Relaxed structures: Fm-3m Mg2Si(110) on P6222 CrSi2(10-10)

3 cells of Mg2Si(110) on 3 of CrSi2(10-10), with [1-1-2] along [1-21-3]; the film is strained by −0.2% and −2.5% in the plane and +0.7% along its normal. The learned potential PET-MAD placed the film on the substrate, for up to three pairs of terminations. DFT then relaxed up to 6 Å on each side of the interface, with the rest of the substrate held and the rest of the film rigid, and the same atoms of each slab alone.

The interface (54 Cr, 60 Mg and 138 Si atoms), relaxed in r2SCAN+rVV10:
252
Lattice="4.3608 6.3101 0 -8.7215 6.3101 0 0 0 57.6" pbc="T T F"
Cr -7.612 6.338 6.675
Cr -3.251 6.338 6.675
Cr 1.11 6.338 6.675
Si -2.215 2.088 7.082
Si -6.576 8.398 7.082
Si -2.215 8.398 7.082
Si -3.469 4.188 7.581
Si 0.892 4.188 7.581
Si -5.408 6.318 7.621
Si -1.047 6.318 7.621
Si 3.314 6.318 7.621
Si -3.469 10.498 7.581
Cr -0.023 2.137 8.437
Cr -4.383 8.447 8.437
Cr -0.023 8.447 8.437
Si -7.596 6.266 8.98
Si -3.236 6.266 8.98
Si 1.125 6.266 8.98
Si -5.481 4.228 9.055
Si -1.12 4.228 9.055
Si -5.481 10.538 9.055
Si -2.189 2.101 9.595
Si -6.55 8.411 9.595
Si -2.189 8.411 9.595
Cr -3.273 4.21 10.328
Cr 1.088 4.21 10.328
Cr -5.445 6.309 10.31
Cr -1.084 6.309 10.31
Cr 3.277 6.309 10.31
Cr -3.273 10.52 10.328
Si -0.005 2.105 10.905
Si -4.366 8.415 10.905
Si -0.005 8.415 10.905
Si -7.638 6.316 11.529
Si -3.277 6.316 11.529
Si 1.084 6.316 11.529
Si -5.443 4.206 11.551
Si -1.082 4.206 11.551
Si -5.443 10.516 11.551
Cr -2.18 2.103 12.179
Cr -6.541 8.414 12.179
Cr -2.18 8.414 12.179
Si -3.274 4.207 12.807
Si 1.087 4.207 12.807
Si -5.448 6.31 12.807
Si -1.087 6.31 12.807
Si 3.274 6.31 12.807
Si -3.274 10.517 12.807
Si 0 2.103 13.434
Si -4.361 8.414 13.434
Si 0 8.414 13.434
Cr -5.451 4.207 14.067
Cr -1.09 4.207 14.067
Cr -7.631 6.31 14.067
Cr -3.271 6.31 14.067
Cr 1.09 6.31 14.067
Cr -5.451 10.517 14.067
Si -2.18 2.103 14.701
Si -6.541 8.414 14.701
Si -2.18 8.414 14.701
Si -3.267 4.207 15.328
Si 1.093 4.207 15.328
Si -5.454 6.31 15.328
Si -1.093 6.31 15.328
Si 3.267 6.31 15.328
Si -3.267 10.517 15.328
Cr 0 2.103 15.956
Cr -4.361 8.414 15.956
Cr 0 8.414 15.956
Si -5.454 4.207 16.583
Si -1.093 4.207 16.583
Si -7.628 6.31 16.583
Si -3.267 6.31 16.583
Si 1.093 6.31 16.583
Si -5.454 10.517 16.583
Si -2.18 2.103 17.211
Si -6.541 8.414 17.211
Si -2.18 8.414 17.211
Cr -3.271 4.207 17.844
Cr 1.09 4.207 17.844
Cr -5.451 6.31 17.844
Cr -1.09 6.31 17.844
Cr 3.271 6.31 17.844
Cr -3.271 10.517 17.844
Si 0 2.103 18.477
Si -4.361 8.414 18.477
Si 0 8.414 18.477
Si -5.448 4.207 19.105
Si -1.087 4.207 19.105
Si -7.635 6.31 19.105
Si -3.274 6.31 19.105
Si 1.087 6.31 19.105
Si -5.448 10.517 19.105
Cr -2.18 2.103 19.732
Cr -6.541 8.414 19.732
Cr -2.18 8.414 19.732
Si -3.274 4.207 20.36
Si 1.087 4.207 20.36
Si -5.448 6.31 20.36
Si -1.087 6.31 20.36
Si 3.274 6.31 20.36
Si -3.274 10.517 20.36
Si 0 2.103 20.987
Si -4.361 8.414 20.987
Si 0 8.414 20.987
Cr -5.451 4.207 21.62
Cr -1.09 4.207 21.62
Cr -7.631 6.31 21.62
Cr -3.271 6.31 21.62
Cr 1.09 6.31 21.62
Cr -5.451 10.517 21.62
Si -2.18 2.103 22.254
Si -6.541 8.414 22.254
Si -2.18 8.414 22.254
Si -3.267 4.207 22.881
Si 1.093 4.207 22.881
Si -5.454 6.31 22.881
Si -1.093 6.31 22.881
Si 3.267 6.31 22.881
Si -3.267 10.517 22.881
Cr 0.001 2.11 23.498
Cr -4.36 8.423 23.505
Cr -0.001 8.418 23.502
Si -5.453 4.199 24.142
Si -1.091 4.2 24.134
Si -7.629 6.311 24.135
Si -3.268 6.317 24.13
Si 1.094 6.312 24.13
Si -5.452 10.508 24.144
Si -2.184 2.098 24.769
Si -6.55 8.409 24.778
Si -2.184 8.41 24.786
Cr -3.27 4.206 25.381
Cr 1.102 4.206 25.4
Cr -5.461 6.31 25.37
Cr -1.088 6.308 25.379
Cr 3.274 6.299 25.365
Cr -3.263 10.515 25.416
Si -0.008 2.098 26.056
Si -4.379 8.426 26.061
Si -0.002 8.4 26.079
Si -7.682 6.29 26.641
Si -3.344 6.295 26.625
Si 1.094 6.296 26.63
Si -5.444 4.216 26.683
Si -1.068 4.23 26.664
Si -5.426 10.566 26.708
Cr -2.183 2.077 27.221
Cr -6.585 8.374 27.267
Cr -2.21 8.361 27.28
Si -3.248 4.164 27.958
Si 1.095 4.215 28.047
Si -5.582 6.267 28.011
Si -1.258 6.29 27.989
Si 3.138 6.321 28.116
Si -3.23 10.46 28.101
Si -0.085 2.15 28.571
Si -4.472 8.405 28.603
Si 0.002 8.447 28.605
Cr -1.178 4.202 29.021
Cr -5.362 4.221 29.053
Cr -5.464 10.539 29.093
Mg 0.237 6.302 30.346
Mg -2.18 8.215 30.265
Si -3.181 4.339 30.406
Mg 1.223 3.394 30.72
Mg -3.286 11.199 30.714
Si 2.845 5.847 30.839
Mg -1.608 2.214 30.919
Mg -5.027 6.234 30.889
Si -4.834 8.92 30.902
Mg -4.55 3.653 32.779
Mg -1.783 4.819 32.799
Si -0.963 7.375 32.797
Mg -0.229 0.421 33.082
Si 0.274 3.084 33.125
Si -6.644 5.36 33.103
Mg 1.21 5.663 33.105
Mg -6.153 8.01 33.131
Mg -3.141 9.052 33.068
Si -3.177 4.226 35.237
Mg -2.393 6.812 35.198
Mg 0.419 7.946 35.197
Mg -1.057 2.639 35.334
Mg 1.876 3.682 35.338
Mg -5.293 5.812 35.328
Si 2.613 6.301 35.3
Si -4.59 8.462 35.284
Mg -3.864 11.081 35.322
Mg -0.273 0.546 37.539
Si 0.46 3.173 37.539
Mg -4.623 3.695 37.539
Mg -1.727 4.753 37.539
Si -6.808 5.277 37.539
Mg 1.191 5.798 37.539
Si -0.993 7.38 37.539
Mg -6.077 7.902 37.539
Mg -3.18 8.959 37.539
Mg -0.99 2.643 39.79
Mg 1.907 3.701 39.789
Si -3.174 4.225 39.789
Mg -5.361 5.804 39.789
Si 2.641 6.328 39.789
Mg -2.443 6.85 39.79
Mg 0.454 7.908 39.789
Si -4.627 8.432 39.789
Mg -3.897 11.057 39.79
Mg -0.273 0.546 42.04
Si 0.46 3.173 42.04
Mg -4.623 3.695 42.04
Mg -1.727 4.753 42.04
Si -6.808 5.277 42.04
Mg 1.191 5.798 42.04
Si -0.993 7.38 42.04
Mg -6.077 7.902 42.04
Mg -3.18 8.959 42.04
Mg -0.99 2.643 44.291
Mg 1.907 3.701 44.29
Si -3.174 4.225 44.29
Mg -5.361 5.804 44.29
Si 2.641 6.328 44.29
Mg -2.443 6.85 44.291
Mg 0.454 7.908 44.29
Si -4.627 8.432 44.29
Mg -3.897 11.057 44.291
Mg -0.273 0.546 46.541
Si 0.46 3.173 46.541
Mg -4.623 3.695 46.541
Mg -1.727 4.753 46.541
Si -6.808 5.277 46.541
Mg 1.191 5.798 46.541
Si -0.993 7.38 46.541
Mg -6.077 7.902 46.541
Mg -3.18 8.959 46.541
Mg -0.966 2.651 48.809
Mg 1.884 3.689 48.81
Si -3.173 4.224 48.818
Mg -5.384 5.793 48.81
Si 2.642 6.327 48.818
Mg -2.419 6.858 48.809
Mg 0.43 7.896 48.81
Si -4.627 8.43 48.818
Mg -3.873 11.065 48.809
Mg -0.173 0.585 50.942
Mg -4.725 3.648 50.943
Mg -1.627 4.792 50.942
Mg 1.089 5.751 50.943
Mg -6.179 7.854 50.943
Mg -3.08 8.998 50.942
Si 0.458 3.166 51.074
Si -6.81 5.27 51.074
Si -0.996 7.373 51.074

The strained slab of Fm-3m Mg2Si(110) alone (60 Mg and 30 Si atoms), relaxed in r2SCAN+rVV10:
90
Lattice="4.3608 6.3101 0 -8.7215 6.3101 0 0 0 33.6" pbc="T T F"
Si -3.143 4.262 6.636
Si 2.672 6.365 6.636
Si -4.596 8.469 6.636
Mg -1.06 2.637 6.755
Mg 2.043 3.783 6.756
Mg -5.226 5.887 6.755
Mg -2.514 6.844 6.756
Mg 0.589 7.99 6.756
Mg -3.967 11.05 6.755
Mg -0.265 0.574 8.91
Si 0.491 3.211 8.882
Mg -4.567 3.745 8.911
Mg -1.718 4.781 8.911
Si -6.777 5.314 8.882
Mg 1.247 5.848 8.911
Si -0.962 7.418 8.882
Mg -6.021 7.951 8.911
Mg -3.172 8.987 8.91
Mg -0.966 2.681 11.168
Mg 1.948 3.743 11.168
Si -3.143 4.264 11.182
Mg -5.321 5.847 11.168
Si 2.671 6.367 11.181
Mg -2.419 6.888 11.168
Mg 0.494 7.95 11.168
Si -4.597 8.471 11.181
Mg -3.873 11.095 11.168
Mg -0.243 0.587 13.413
Si 0.491 3.215 13.413
Mg -4.593 3.736 13.413
Mg -1.696 4.794 13.413
Si -6.777 5.318 13.413
Mg 1.221 5.84 13.413
Si -0.963 7.421 13.413
Mg -6.047 7.943 13.413
Mg -3.15 9.001 13.413
Mg -0.959 2.685 15.664
Mg 1.938 3.742 15.664
Si -3.143 4.266 15.663
Mg -5.33 5.846 15.664
Si 2.671 6.37 15.663
Mg -2.413 6.891 15.664
Mg 0.484 7.949 15.664
Si -4.597 8.473 15.663
Mg -3.866 11.098 15.664
Mg -0.243 0.587 17.914
Si 0.491 3.215 17.914
Mg -4.593 3.736 17.914
Mg -1.696 4.794 17.914
Si -6.777 5.318 17.914
Mg 1.221 5.84 17.914
Si -0.963 7.421 17.914
Mg -6.047 7.943 17.914
Mg -3.15 9.001 17.914
Mg -0.959 2.685 20.165
Mg 1.938 3.742 20.165
Si -3.143 4.266 20.164
Mg -5.33 5.846 20.165
Si 2.671 6.37 20.164
Mg -2.413 6.891 20.165
Mg 0.484 7.949 20.165
Si -4.597 8.473 20.164
Mg -3.866 11.098 20.165
Mg -0.243 0.587 22.415
Si 0.491 3.215 22.415
Mg -4.593 3.736 22.415
Mg -1.696 4.794 22.415
Si -6.777 5.318 22.415
Mg 1.221 5.84 22.415
Si -0.963 7.421 22.415
Mg -6.047 7.943 22.415
Mg -3.15 9.001 22.415
Mg -0.935 2.692 24.683
Mg 1.914 3.73 24.684
Si -3.143 4.265 24.692
Mg -5.354 5.834 24.684
Si 2.672 6.368 24.692
Mg -2.389 6.899 24.683
Mg 0.461 7.937 24.684
Si -4.596 8.472 24.692
Mg -3.842 11.106 24.683
Mg -0.143 0.626 26.816
Mg -4.695 3.689 26.817
Mg -1.596 4.833 26.816
Mg 1.12 5.792 26.817
Mg -6.148 7.896 26.817
Mg -3.05 9.04 26.816
Si 0.488 3.208 26.948
Si -6.78 5.311 26.948
Si -0.966 7.414 26.948
